Relaxed point defects in Y2W2O9 (P21/c)

Each is one defect in a periodic cell, named by the atoms that it adds and removes. Nearby atoms may have rearranged, and its site needn't be the most stable one. Unless it was free, the lattice is the bulk crystal's, which may come from another functional.

O in place of one W atom (O73W15Y16, charge +1, atomic moments summing to 0.9 μB), loosely relaxed in r2SCAN:
104
Lattice="-4.7046 0 -8.6834 7.5366 -9.6274 0.0031 -7.5366 -9.6274 -0.0031" pbc="T T T"
W -5.296 -7.468 -8.411
W -5.345 -17.061 -8.247
O -5.617 -2.014 -8.185
Y -6.57 -13.935 -8.056
Y -6.403 -4.392 -8.143
O -10.439 -10.746 -8.008
O -5.501 -11.687 -7.94
O -2.752 -10.889 -7.924
Y -7.111 -10.196 -7.872
O -8.748 -8.568 -7.854
O -1.278 -8.566 -7.91
O -4.546 -5.808 -7.772
O -4.603 -15.408 -7.605
O -1.771 -15.309 -7.502
O -6.881 -6.623 -7.501
O 0.588 -6.561 -7.453
O -3.328 -3.494 -7.488
Y 0.473 -10.12 -7.445
O -0.484 -12.372 -7.297
O -1.806 -5.687 -7.345
O -3.391 -13.196 -7.186
O -8.149 -12.164 -7.159
O -5.065 -8.747 -7.187
O 2.386 -8.753 -7.028
W -8.667 -7.162 -6.732
W -1.13 -7.293 -6.648
W -2.036 -12.265 -6.401
W -2.243 -2.325 -6.361
O -5.735 -4.028 -5.905
O -2.654 -17.145 -5.789
O -2.728 -7.576 -5.781
Y -3.595 -5.334 -5.74
O -6.008 -13.727 -5.636
O -1.575 -10.503 -5.553
O 0.027 -8.369 -5.601
O -4.112 -1.822 -5.631
O -6.739 -9.857 -5.535
O -7.363 -8.498 -5.462
Y -3.792 -14.882 -5.413
O -3.014 -10.869 -5.364
O -9.444 -10.407 -5.419
O 1.131 -10.701 -5.298
O -2.076 -3.658 -5.156
O -0.379 -15.839 -5.15
O -1.768 -13.445 -5.116
O -6.107 -12.484 -5.072
O -0.472 -6.009 -4.994
Y 3.275 -9.246 -4.925
Y -4.455 -9.061 -4.914
O 2.33 -6.855 -4.901
O -5.18 -6.775 -4.885
W 2.003 -12.35 -4.677
O -7.129 -12.386 -4.166
W 0.72 -7.015 -4.003
W -6.744 -6.964 -3.94
O -3.969 -13.339 -3.682
Y -8.048 -10.02 -3.659
O -4.307 -3.674 -3.65
O 0.498 -12.464 -3.625
Y -0.324 -10.14 -3.6
O -2.685 -5.911 -3.566
O -2.585 -15.565 -3.52
O 1.551 -8.687 -3.399
O -6.001 -8.575 -3.308
O -4.75 -10.792 -3.249
O -0.775 -17.476 -3.073
O 2.804 -10.94 -3.107
O -3.224 -8.716 -3.062
O -0.792 -7.91 -3.134
O 4.378 -8.769 -2.955
Y -1.064 -4.352 -3.037
O -1.982 -11.648 -2.904
O -1.941 -2.132 -2.896
O 0.871 -15.23 -2.781
Y -1.179 -13.787 -2.789
O 0.943 -5.702 -2.786
W -3.751 -12.063 -2.395
W -2.549 -7.189 -2.309
W -2.466 -16.807 -2.236
W 3.967 -12.051 -2.067
O -7.037 -10.535 -1.637
O 0.525 -10.498 -1.473
Y 2.564 -9.08 -1.401
O -4.123 -6.882 -1.423
O 3.456 -6.861 -1.414
O -2.874 -3.987 -1.365
O -5.359 -12.693 -1.337
Y -5.019 -9.162 -1.339
O -1.343 -6.121 -1.259
O -1.333 -15.724 -1.157
O -2.868 -13.471 -1.224
O 2.257 -12.751 -1.094
O -0.099 -3.857 -1.002
O -3.543 -10.738 -0.938
O -0.076 -13.468 -0.827
O 4.119 -10.764 -0.817
O -1.802 -8.5 -0.732
O 0.961 -7.634 -0.67
Y 1.676 -14.984 -0.643
O 5.733 -8.485 -0.592
Y 1.844 -5.252 -0.636
O 0.918 -17.242 -0.527
W 0.701 -2.184 -0.371
W 0.758 -11.8 -0.271

O in place of one W atom (O73W15Y16, charge +5, atomic moments summing to 2.5 μB), loosely relaxed in r2SCAN:
104
Lattice="-4.7046 0 -8.6834 7.5366 -9.6274 0.0031 -7.5366 -9.6274 -0.0031" pbc="T T T"
W -5.383 -17.042 -8.292
W -5.345 -7.523 -8.316
Y -6.549 -13.936 -8.054
Y -6.416 -4.44 -8.082
O -5.565 -1.986 -8.102
O -5.541 -11.676 -7.991
O -2.749 -10.871 -7.967
O -10.373 -10.782 -7.971
Y -7.146 -10.196 -7.936
O -1.247 -8.571 -7.893
O -8.825 -8.533 -7.895
O -4.63 -15.379 -7.67
O -4.575 -5.854 -7.708
O -1.797 -15.233 -7.505
O -6.924 -6.637 -7.483
O 0.583 -6.569 -7.469
O -3.271 -3.551 -7.471
Y 0.446 -10.109 -7.412
O -0.456 -12.429 -7.303
O -1.83 -5.733 -7.315
O -3.428 -13.152 -7.22
O -8.121 -12.127 -7.187
O -5.278 -8.848 -7.077
O 2.388 -8.734 -7.097
W -8.741 -7.127 -6.769
W -1.108 -7.307 -6.623
W -2.025 -12.277 -6.444
W -2.234 -2.479 -6.378
O -5.531 -3.888 -5.927
O -2.728 -17.078 -5.814
O -6.027 -13.72 -5.681
O -2.696 -7.63 -5.738
Y -3.601 -5.415 -5.657
O -1.377 -10.55 -5.628
O -7.634 -9.919 -5.593
O -7.584 -8.478 -5.554
O 0.074 -8.392 -5.584
Y -3.827 -14.896 -5.54
O -3.7 -1.645 -5.483
O -2.824 -10.795 -5.379
O -9.075 -10.335 -5.404
O 1.374 -10.655 -5.31
O -0.366 -15.817 -5.176
O -6.187 -12.454 -5.161
O -1.978 -3.752 -5.167
O -1.839 -13.437 -5.126
O -0.473 -6.028 -4.989
Y 3.188 -9.085 -4.926
Y -4.324 -9.044 -4.901
O -5.186 -6.857 -4.903
O 2.298 -6.842 -4.916
W 2.105 -12.288 -4.611
O -7.081 -12.387 -4.165
W -6.772 -6.996 -3.972
W 0.712 -7.003 -3.986
O 0.57 -12.518 -3.704
O -4.11 -13.42 -3.641
Y -0.23 -10.087 -3.648
O -4.202 -3.666 -3.643
O -2.701 -15.497 -3.531
O -4.644 -11.003 -3.519
O -2.65 -5.912 -3.53
O -6.097 -8.708 -3.421
O 1.564 -8.659 -3.349
Y -8.323 -9.91 -3.234
O -0.791 -17.347 -3.055
O 2.808 -10.956 -3.066
O -0.826 -7.936 -3.139
O 4.469 -8.783 -3
O -3.315 -8.709 -2.96
Y -1.031 -4.332 -3.033
Y -1.082 -13.871 -2.875
O -1.906 -11.663 -2.932
O -1.94 -2.161 -2.872
O 0.92 -15.249 -2.837
O 0.919 -5.725 -2.745
W -3.622 -11.949 -2.379
W -2.548 -16.747 -2.255
W -2.517 -7.178 -2.271
W 3.964 -12.091 -2.006
O -6.949 -10.546 -1.595
O 0.509 -10.529 -1.512
O 3.381 -6.917 -1.425
O -4.104 -6.826 -1.401
O -2.957 -13.444 -1.291
O -5.263 -12.793 -1.271
Y 2.541 -9.146 -1.332
Y -5.085 -8.977 -1.348
O -2.816 -3.995 -1.313
O -1.425 -15.661 -1.191
O -1.313 -6.148 -1.193
O 2.274 -12.754 -1.095
O -3.642 -10.69 -1.026
O 0.018 -3.805 -1.013
O -0.096 -13.45 -0.898
O 4.167 -10.771 -0.796
Y 1.697 -14.957 -0.684
O -1.815 -8.52 -0.71
O 5.737 -8.472 -0.677
O 0.876 -17.179 -0.605
Y 1.775 -5.399 -0.592
O 0.934 -7.732 -0.528
W 0.732 -11.8 -0.281
W 0.704 -2.148 -0.283

O in place of one W atom (O73W15Y16, charge -1, atomic moments summing to 0.8 μB), loosely relaxed in r2SCAN:
104
Lattice="-4.7046 0 -8.6834 7.5366 -9.6274 0.0031 -7.5366 -9.6274 -0.0031" pbc="T T T"
W -5.424 -17.122 -8.405
W -5.4 -7.492 -8.385
Y -6.387 -13.92 -8.144
O -5.668 -11.563 -8.097
O -2.922 -10.502 -8.088
O -5.628 -2 -8.066
O -10.405 -10.785 -7.963
Y -6.434 -4.401 -8.041
O -8.847 -8.52 -7.941
O -1.238 -8.532 -7.946
O -4.632 -15.461 -7.767
O -4.606 -5.827 -7.743
O -3.568 -13.187 -7.551
O -6.965 -6.565 -7.544
O 0.562 -6.565 -7.526
O -1.85 -15.286 -7.381
Y -7.226 -10.165 -7.355
O -1.884 -5.728 -7.352
O -3.331 -3.531 -7.424
O -8.131 -12.41 -7.286
Y 0.296 -10.216 -7.235
O 2.284 -8.762 -7.131
O -5.236 -8.737 -7.106
O -0.302 -12.428 -6.932
W -1.106 -7.284 -6.679
W -8.682 -7.248 -6.686
W -2.154 -2.474 -6.361
O -1.608 -12.216 -6.186
O -5.715 -13.584 -5.896
O -5.506 -3.961 -5.899
O -2.728 -17.168 -5.806
Y -3.597 -14.835 -5.827
O -2.719 -7.619 -5.795
O -8.934 -10.535 -5.674
Y -3.601 -5.396 -5.719
O -4.179 -11.235 -5.59
O -1.364 -10.849 -5.619
O -0.022 -8.446 -5.599
O -7.512 -8.329 -5.638
O -3.818 -1.735 -5.487
O -6.228 -10.639 -5.327
O -1.827 -13.199 -5.243
O 1.387 -10.614 -5.225
O -0.428 -15.57 -5.096
O -0.444 -6.031 -5.075
O -1.989 -3.749 -5.111
Y 3.158 -9.128 -4.954
O 2.294 -6.775 -4.96
Y -4.399 -9.042 -4.948
O -5.224 -6.798 -4.941
W -5.5 -12.327 -4.635
W 2.163 -12.302 -4.639
W 0.73 -6.98 -4.022
W -6.846 -6.946 -4.044
O 0.565 -12.502 -3.774
O -4.201 -13.266 -3.743
O -7.072 -12.431 -3.71
Y -7.947 -10.079 -3.692
O -2.674 -15.471 -3.629
Y -0.261 -10.196 -3.599
O -2.673 -5.912 -3.582
O -4.231 -3.665 -3.59
O -6.052 -8.637 -3.423
O 1.528 -8.626 -3.387
O -0.835 -17.475 -3.209
O -0.843 -7.917 -3.171
O -4.807 -10.937 -3.069
O 2.832 -10.916 -3.053
O 4.296 -8.701 -3.063
Y -1.066 -13.826 -2.956
O -3.297 -8.745 -3.011
O -2.024 -11.649 -2.903
Y -1.121 -4.238 -2.926
O -1.987 -2.04 -2.871
O 0.91 -15.316 -2.786
O 0.895 -5.688 -2.78
W -2.59 -16.747 -2.353
W -2.529 -7.186 -2.327
W -3.606 -11.962 -2.023
W 3.943 -11.992 -1.95
O 0.535 -10.651 -1.609
O -7.061 -10.506 -1.557
O 3.383 -6.799 -1.47
Y -5.064 -9.049 -1.397
O -4.117 -6.848 -1.449
O -1.39 -15.714 -1.284
O -2.911 -13.547 -1.346
Y 2.379 -9.201 -1.306
O -1.358 -6.121 -1.262
O -2.797 -3.933 -1.297
O -5.312 -12.696 -1.18
O -0.135 -13.417 -1.055
O 2.337 -12.69 -1.081
O -0.096 -3.836 -0.915
O -3.468 -10.692 -0.773
O 5.667 -8.444 -0.783
O 4.14 -10.725 -0.702
O -1.867 -8.496 -0.709
O 0.873 -17.296 -0.619
Y 1.697 -14.838 -0.62
O 0.889 -7.655 -0.608
Y 1.756 -5.281 -0.609
W 0.67 -2.153 -0.294
W 0.759 -11.8 -0.054

O in place of one W atom (O73W15Y16, charge -3, atomic moments summing to 0.9 μB), loosely relaxed in r2SCAN:
104
Lattice="-4.7046 0 -8.6834 7.5366 -9.6274 0.0031 -7.5366 -9.6274 -0.0031" pbc="T T T"
W -5.419 -17.161 -8.46
W -5.336 -7.516 -8.338
Y -6.333 -13.904 -8.122
Y -6.411 -4.438 -8.096
O -5.721 -1.996 -8.062
O -5.59 -11.552 -8.04
O -10.462 -10.746 -7.93
O -2.738 -10.634 -7.939
O -8.783 -8.534 -7.941
O -1.278 -8.432 -7.948
O -4.603 -15.503 -7.806
O -4.543 -5.802 -7.776
O -3.56 -13.275 -7.568
O 0.588 -6.482 -7.629
O -6.883 -6.593 -7.54
O -1.799 -15.328 -7.442
O -1.799 -5.563 -7.397
O -3.4 -3.473 -7.398
Y -7.156 -10.146 -7.284
O -8.148 -12.334 -7.246
O 2.312 -8.722 -7.151
O -5.071 -8.748 -7.063
Y -0.28 -10.278 -6.984
O -0.457 -12.604 -6.887
W -8.676 -7.257 -6.668
W -1.042 -7.13 -6.726
W -2.187 -2.381 -6.385
O -1.696 -12.572 -6.207
O -5.716 -13.666 -5.886
O -5.591 -3.944 -5.917
O -2.736 -17.2 -5.84
Y -3.66 -14.907 -5.832
O -2.651 -7.444 -5.831
Y -3.588 -5.319 -5.751
O -7.457 -8.368 -5.669
O 0.109 -8.216 -5.691
O -9.081 -10.454 -5.641
O -4.033 -11.553 -5.537
O -3.964 -1.706 -5.5
O -1.816 -13.527 -5.261
O -6.332 -10.689 -5.298
O -1.648 -10.121 -5.288
O 1.196 -10.621 -5.232
O -0.422 -15.678 -5.136
Y -3.739 -9.433 -5.107
O -0.431 -5.896 -5.061
O -2.056 -3.656 -5.115
Y 3.072 -9.145 -4.99
O -5.203 -6.668 -4.975
O 2.323 -6.764 -4.936
W -5.434 -12.325 -4.686
W 2.086 -12.295 -4.653
W -6.738 -7.019 -4.104
W 0.719 -6.95 -4.053
O -2.675 -15.476 -3.672
O 0.497 -12.503 -3.749
O -7.069 -12.425 -3.694
Y -7.846 -10.142 -3.735
O -4.338 -13.335 -3.558
O -2.688 -5.866 -3.578
O -4.3 -3.651 -3.608
Y -0.363 -10.191 -3.525
O -6.035 -8.622 -3.411
O 1.475 -8.62 -3.409
O -0.906 -17.541 -3.274
O -0.848 -7.854 -3.206
O -4.748 -10.912 -3.081
O 4.183 -8.709 -3.083
O 2.769 -10.916 -3.046
O -3.243 -8.73 -2.985
Y -1.072 -4.186 -2.992
Y -1.071 -13.888 -2.916
O -2.041 -11.761 -2.886
O -2.023 -2.008 -2.898
O 0.892 -15.379 -2.81
O 0.892 -5.686 -2.78
W -2.533 -16.786 -2.436
W -2.516 -7.134 -2.33
W -3.651 -12.03 -1.991
W 3.934 -11.968 -1.973
O 0.596 -10.595 -1.475
O -7.078 -10.5 -1.535
O 3.415 -6.814 -1.511
O -1.362 -15.718 -1.361
Y -5.017 -9.079 -1.433
Y 2.462 -9.106 -1.375
O -4.108 -6.845 -1.444
O -2.926 -13.588 -1.257
O -1.354 -6.103 -1.259
O -2.794 -3.907 -1.325
O -5.323 -12.655 -1.111
O 2.345 -12.711 -1.071
O -0.116 -13.394 -1.041
O -0.097 -3.813 -0.931
O -3.451 -10.718 -0.772
O 5.645 -8.44 -0.829
O 0.879 -17.338 -0.667
Y 1.688 -14.876 -0.651
O 4.118 -10.714 -0.705
O -1.772 -8.511 -0.69
Y 1.818 -5.254 -0.671
O 0.932 -7.628 -0.625
W 0.574 -2.127 -0.242
W 0.832 -11.804 -0.02

O in place of one W atom (O73W15Y16, charge -5, atomic moments summing to 0.9 μB), loosely relaxed in r2SCAN:
104
Lattice="-4.7046 0 -8.6834 7.5366 -9.6274 0.0031 -7.5366 -9.6274 -0.0031" pbc="T T T"
W -5.391 -17.122 -8.383
W -5.36 -7.511 -8.341
Y -6.373 -13.944 -8.139
O -5.583 -11.544 -8.063
O -2.704 -10.639 -8.118
Y -6.519 -4.427 -8.135
O -5.638 -1.818 -8.09
O -10.412 -10.762 -7.993
O -8.807 -8.557 -7.917
O -1.255 -8.529 -7.926
O -4.611 -15.434 -7.789
O -4.539 -5.844 -7.755
O -3.465 -13.203 -7.594
O 0.581 -6.522 -7.55
O -0.437 -12.792 -7.503
O -6.922 -6.616 -7.507
O -3.362 -3.506 -7.468
O -1.881 -15.399 -7.391
O -1.816 -5.672 -7.355
O -8.121 -12.365 -7.277
Y -7.17 -10.16 -7.311
Y -0.372 -10.812 -7.241
O -5.137 -8.761 -7.063
O 2.442 -8.638 -7.068
W -1.069 -7.275 -6.689
W -8.689 -7.29 -6.638
W -2.185 -2.411 -6.417
O -5.578 -3.952 -5.989
O -5.68 -13.613 -5.934
Y -3.504 -14.712 -5.783
O -2.681 -7.51 -5.791
O -2.689 -17.283 -5.745
O -9.015 -10.485 -5.704
Y -3.6 -5.357 -5.737
O -4.078 -11.445 -5.571
O -7.465 -8.369 -5.62
O 0.088 -8.226 -5.571
O -3.889 -1.717 -5.579
O -1.423 -11.305 -5.32
O 1.24 -10.655 -5.328
O -6.312 -10.609 -5.276
O -1.968 -9.948 -5.171
O -2.026 -3.702 -5.172
O -0.439 -15.65 -5.087
O -1.948 -13.463 -4.976
Y -4.2 -9.297 -4.963
Y 3.118 -9.181 -4.954
O -5.21 -6.753 -4.957
O -0.414 -5.88 -4.973
O 2.339 -6.71 -4.895
W -5.412 -12.297 -4.712
W 2.06 -12.288 -4.736
W -6.784 -7.007 -4.057
W 0.763 -6.946 -4.027
O -7.066 -12.4 -3.758
Y -7.879 -10.131 -3.75
O 0.567 -12.559 -3.745
O -4.254 -3.672 -3.744
O -2.71 -15.572 -3.609
O -4.339 -13.312 -3.588
Y -0.354 -10.219 -3.61
O -2.685 -5.901 -3.583
O -5.993 -8.636 -3.418
O 1.5 -8.639 -3.412
O -0.836 -17.534 -3.202
O 2.775 -10.938 -3.197
O -0.857 -7.885 -3.154
O -4.733 -10.901 -3.09
Y -1.015 -4.228 -3.067
Y -1.11 -13.896 -2.994
O 4.241 -8.747 -3.034
O -2.007 -2.022 -3.016
O -3.307 -8.716 -2.928
O 0.92 -15.364 -2.79
O -2.002 -11.719 -2.757
O 0.915 -5.708 -2.705
W -2.554 -16.817 -2.331
W -2.503 -7.156 -2.323
W 3.934 -12.06 -2.125
W -3.643 -12.019 -1.989
O 0.568 -10.622 -1.568
O -7.042 -10.484 -1.595
O -2.769 -3.979 -1.547
Y 2.41 -9.205 -1.36
Y -5.028 -9.055 -1.378
O -4.095 -6.818 -1.401
O 3.413 -6.846 -1.432
O -1.37 -15.714 -1.304
O -2.946 -13.608 -1.279
O -5.315 -12.681 -1.155
O 2.339 -12.741 -1.213
O -1.346 -6.14 -1.224
O -0.118 -13.398 -1.041
O -0.122 -3.774 -0.959
O 4.118 -10.74 -0.909
O -3.485 -10.716 -0.751
O 5.704 -8.449 -0.758
O -1.815 -8.53 -0.66
O 0.899 -17.286 -0.636
Y 1.712 -14.877 -0.627
O 0.911 -7.694 -0.606
Y 1.8 -5.245 -0.599
W 0.589 -2.112 -0.295
W 0.806 -11.848 -0.086

Y in place of one O atom (O71W16Y17, charge +1, atomic moments summing to 1.9 μB), loosely relaxed in r2SCAN:
104
Lattice="-4.7046 0 -8.6834 7.5366 -9.6274 0.0031 -7.5366 -9.6274 -0.0031" pbc="T T T"
W -5.379 -7.416 -8.352
W -5.425 -17.079 -8.308
O -10.242 -10.827 -8.308
O -5.511 -1.898 -8.157
Y -6.427 -13.974 -8.098
O -5.581 -11.607 -8.115
O -2.844 -10.741 -8.072
Y -6.431 -4.26 -8.108
O -1.273 -8.539 -7.826
O -4.568 -5.758 -7.77
O -4.576 -15.448 -7.742
O -1.896 -15.351 -7.464
O -3.299 -13.129 -7.507
O -6.876 -6.403 -7.45
O -3.317 -3.482 -7.54
Y -7.099 -10.081 -7.378
O 0.53 -6.498 -7.411
O -8.088 -12.444 -7.288
O -0.537 -12.378 -7.279
Y 0.372 -10.152 -7.307
O -1.889 -5.684 -7.273
Y -10.574 -9.104 -7.096
O -5.173 -8.688 -7.085
O 2.317 -8.735 -6.874
W -1.102 -7.237 -6.603
W -8.501 -7.004 -6.58
W -2.156 -2.518 -6.47
W -2.158 -12.102 -6.404
O -5.596 -13.576 -5.973
O -8.96 -10.428 -5.979
O -5.539 -3.855 -6.007
O -2.758 -17.142 -5.665
O -1.442 -10.516 -5.712
O -2.716 -7.564 -5.719
Y -3.649 -5.39 -5.681
O -3.793 -1.567 -5.662
Y -3.663 -15.039 -5.624
O -3.839 -11.393 -5.573
O -7.472 -8.345 -5.533
O 0.011 -8.301 -5.473
O -6.191 -10.642 -5.347
O -1.994 -13.395 -5.177
O 1.266 -10.604 -5.216
O -2.032 -3.708 -5.159
Y -4.293 -9.189 -5.006
O -0.45 -15.546 -4.862
O -5.231 -6.775 -4.921
O -0.499 -5.898 -4.922
O 2.257 -6.779 -4.792
W -5.432 -12.307 -4.711
W 2.109 -12.254 -4.69
Y 2.923 -9.071 -4.627
W -6.791 -7.041 -4.007
Y -7.923 -10.082 -3.899
W 0.65 -6.918 -3.913
O 0.579 -12.604 -3.801
O -7.027 -12.502 -3.834
O -4.244 -13.334 -3.725
Y -0.459 -10.049 -3.726
O -4.209 -3.615 -3.728
O -2.703 -15.556 -3.484
O -5.998 -8.712 -3.451
O -2.77 -5.884 -3.519
O -4.711 -10.966 -3.153
O 1.397 -8.591 -3.205
O -0.858 -17.585 -3.114
O 2.768 -10.91 -3.138
O -0.896 -7.858 -3.099
Y -1.114 -4.254 -3.054
Y -1.037 -13.959 -3.015
O -1.964 -11.744 -2.995
O -3.228 -8.755 -3.029
O -2.01 -2.009 -3.003
O 4.214 -8.771 -2.862
O 0.947 -15.477 -2.659
O 0.868 -5.652 -2.673
W -2.512 -16.834 -2.251
W -2.58 -7.155 -2.274
W -3.539 -12.048 -2.082
W 3.965 -11.964 -2.063
O -7.079 -10.587 -1.775
O 0.451 -10.544 -1.643
Y -5.008 -9.165 -1.575
O -2.833 -13.601 -1.364
O -4.178 -6.939 -1.4
O -2.834 -3.895 -1.385
O -5.273 -12.77 -1.29
O 3.429 -6.862 -1.331
O -1.333 -15.791 -1.187
O 2.265 -12.691 -1.241
Y 2.487 -9.073 -1.212
O -1.413 -6.1 -1.22
O -0.09 -13.464 -0.985
O -0.123 -3.828 -1.025
O -3.346 -10.756 -0.854
O 4.135 -10.729 -0.786
Y 1.761 -14.869 -0.637
O 5.672 -8.526 -0.57
O -1.946 -8.446 -0.563
O 0.881 -7.636 -0.592
Y 1.843 -5.311 -0.596
W 0.668 -2.204 -0.523
W 0.686 -11.779 -0.369
O 1.044 -17.663 -0.3

Y in place of one O atom (O71W16Y17, charge +3), loosely relaxed in r2SCAN:
104
Lattice="-4.7046 0 -8.6834 7.5366 -9.6274 0.0031 -7.5366 -9.6274 -0.0031" pbc="T T T"
W -5.321 -7.442 -8.408
W -5.424 -17.084 -8.285
O -10.268 -10.748 -8.336
O -5.525 -1.907 -8.156
Y -6.432 -13.956 -8.095
O -5.58 -11.618 -8.109
O -2.84 -10.74 -8.084
Y -6.434 -4.251 -8.138
O -4.574 -15.442 -7.756
O -1.266 -8.538 -7.819
O -4.597 -5.782 -7.766
O -3.301 -3.463 -7.552
O -1.862 -15.247 -7.466
O -3.324 -13.125 -7.497
O -6.938 -6.511 -7.49
Y -7.055 -10.107 -7.401
O 0.598 -6.561 -7.398
O -8.089 -12.406 -7.297
O -0.551 -12.386 -7.278
Y 0.329 -10.198 -7.317
O -1.849 -5.697 -7.279
O -5.153 -8.665 -7.094
Y -10.516 -9.074 -7.035
O 2.326 -8.679 -6.893
W -1.116 -7.26 -6.576
W -8.454 -6.813 -6.502
W -2.157 -2.497 -6.471
W -2.172 -12.114 -6.399
O -5.636 -13.565 -5.962
O -8.926 -10.388 -6.008
O -5.54 -3.85 -6.029
O -2.684 -17.022 -5.747
O -1.473 -10.517 -5.705
O -2.712 -7.574 -5.71
Y -3.648 -5.369 -5.677
O -3.76 -1.51 -5.682
Y -3.744 -14.967 -5.593
O -3.859 -11.406 -5.58
O -7.475 -8.269 -5.5
O 0.026 -8.31 -5.472
O -6.195 -10.614 -5.342
O -2.009 -13.401 -5.169
O 1.256 -10.617 -5.23
O -2.022 -3.696 -5.174
Y -4.255 -9.228 -5.024
O -5.228 -6.754 -4.927
O -0.487 -5.906 -4.922
O -0.498 -15.567 -4.808
O 2.27 -6.809 -4.779
W -5.458 -12.288 -4.703
W 2.083 -12.268 -4.691
Y 2.878 -9.105 -4.604
W -6.74 -7.087 -3.979
Y -7.952 -10.081 -3.903
W 0.655 -6.921 -3.898
O 0.576 -12.64 -3.806
O -7.048 -12.476 -3.828
O -4.205 -3.619 -3.756
O -4.269 -13.338 -3.73
Y -0.489 -10.043 -3.714
O -2.717 -15.581 -3.472
O -2.78 -5.897 -3.51
O -5.98 -8.721 -3.443
O -4.711 -10.968 -3.156
O 1.385 -8.604 -3.186
O -0.846 -17.599 -3.071
O 2.753 -10.925 -3.147
O -0.897 -7.85 -3.101
Y -1.109 -4.257 -3.063
Y -1.047 -13.975 -3
O -1.968 -11.766 -2.989
O -3.22 -8.772 -3.032
O -2.02 -2.017 -3.019
O 4.229 -8.787 -2.89
O 0.936 -15.461 -2.68
O 0.883 -5.659 -2.659
W -2.509 -16.863 -2.254
W -2.591 -7.171 -2.271
W -3.542 -12.063 -2.085
W 3.965 -11.984 -2.083
O -7.1 -10.575 -1.78
O 0.439 -10.554 -1.648
Y -4.999 -9.208 -1.575
O -2.869 -13.626 -1.355
O -4.188 -6.985 -1.382
O -2.843 -3.915 -1.402
O -5.289 -12.746 -1.288
O 3.467 -6.888 -1.306
O -1.304 -15.823 -1.165
O 2.256 -12.693 -1.246
Y 2.506 -9.116 -1.215
O -1.416 -6.122 -1.201
O -0.103 -13.466 -0.983
O -0.126 -3.822 -1.027
O -3.349 -10.763 -0.864
O 4.141 -10.75 -0.802
Y 1.761 -14.848 -0.654
O -1.916 -8.479 -0.578
O 0.921 -7.664 -0.616
Y 1.883 -5.278 -0.599
O 5.692 -8.543 -0.547
W 0.656 -2.186 -0.527
W 0.687 -11.783 -0.375
O 0.985 -17.607 -0.278

Y in place of one O atom (O71W16Y17, charge +5), loosely relaxed in r2SCAN:
104
Lattice="-4.7046 0 -8.6834 7.5366 -9.6274 0.0031 -7.5366 -9.6274 -0.0031" pbc="T T T"
W -5.288 -7.367 -8.501
W -5.464 -17.052 -8.333
O -10.253 -10.715 -8.324
O -5.501 -1.83 -8.158
Y -6.448 -13.933 -8.099
O -5.546 -11.685 -8.084
O -2.841 -10.813 -8.05
Y -6.367 -4.081 -8.124
O -4.583 -15.431 -7.781
O -1.281 -8.523 -7.84
O -8.641 -8.429 -7.793
O -4.666 -5.742 -7.767
O -7.263 -6.108 -7.611
O -3.303 -3.428 -7.558
O -3.179 -13.302 -7.475
Y -7.068 -10.191 -7.485
O 0.589 -6.56 -7.437
O -8.107 -12.35 -7.297
Y 0.297 -10.178 -7.294
O -1.861 -5.689 -7.303
O -0.527 -12.356 -7.247
O -5.251 -8.542 -7.128
Y -10.618 -9.117 -7.035
O 2.277 -8.659 -6.921
W -1.132 -7.25 -6.588
W -8.27 -7.112 -6.525
W -2.161 -12.112 -6.369
W -2.179 -2.457 -6.448
O -2.539 -16.565 -6.244
O -5.513 -3.838 -6.001
O -5.688 -13.529 -5.947
O -8.955 -10.359 -5.942
O -1.49 -10.508 -5.685
O -2.713 -7.562 -5.716
Y -3.648 -5.338 -5.679
O -3.788 -1.459 -5.708
O -3.866 -11.422 -5.619
Y -3.851 -14.845 -5.502
O -7.383 -8.334 -5.54
O 0.027 -8.299 -5.494
O -6.198 -10.58 -5.366
O 1.174 -10.667 -5.186
O -2.024 -3.664 -5.169
O -1.989 -13.406 -5.143
O -0.355 -15.553 -4.958
Y -4.291 -9.174 -5.045
O -0.444 -5.877 -4.967
O -5.224 -6.735 -4.905
O 2.314 -6.858 -4.782
W -5.483 -12.232 -4.705
W 2.046 -12.29 -4.636
Y 2.738 -9.174 -4.602
Y -7.936 -10.094 -3.85
W -6.72 -6.991 -3.901
W 0.666 -6.888 -3.916
O 0.592 -12.752 -3.751
O -7.056 -12.413 -3.807
O -4.29 -13.31 -3.74
Y -0.581 -9.955 -3.679
O -4.183 -3.592 -3.728
O -2.7 -15.604 -3.565
O -2.763 -5.842 -3.538
O -5.964 -8.659 -3.43
O -0.81 -17.536 -3.181
O -4.698 -10.924 -3.184
O 1.337 -8.591 -3.155
O 2.725 -10.919 -3.119
O -0.9 -7.759 -3.143
Y -1.098 -4.234 -3.064
Y -1.098 -13.969 -2.984
O -1.961 -11.758 -3.002
O 4.256 -8.772 -3.001
O -3.214 -8.702 -3.047
O -2.008 -1.985 -3.005
O 0.92 -5.624 -2.684
O 0.976 -15.401 -2.62
W -2.538 -16.858 -2.297
W -2.602 -7.104 -2.284
W -3.545 -12.035 -2.112
W 3.983 -11.975 -2.087
O -7.068 -10.505 -1.766
O 0.423 -10.555 -1.63
Y -4.955 -9.142 -1.527
O -2.889 -13.611 -1.375
O -4.191 -6.861 -1.387
O 3.464 -6.868 -1.366
O -2.837 -3.883 -1.382
O -5.273 -12.684 -1.293
O -1.306 -15.812 -1.235
O 2.251 -12.706 -1.241
Y 2.518 -9.133 -1.243
O -1.387 -6.059 -1.232
O -0.097 -3.764 -1.051
O -0.096 -13.485 -0.978
O -3.326 -10.734 -0.9
O 4.13 -10.737 -0.8
O -1.869 -8.396 -0.689
Y 1.754 -14.817 -0.617
O 5.683 -8.511 -0.642
O 0.962 -7.658 -0.613
Y 1.913 -5.199 -0.617
W 0.669 -2.138 -0.535
W 0.705 -11.801 -0.397
O 0.963 -17.604 -0.262
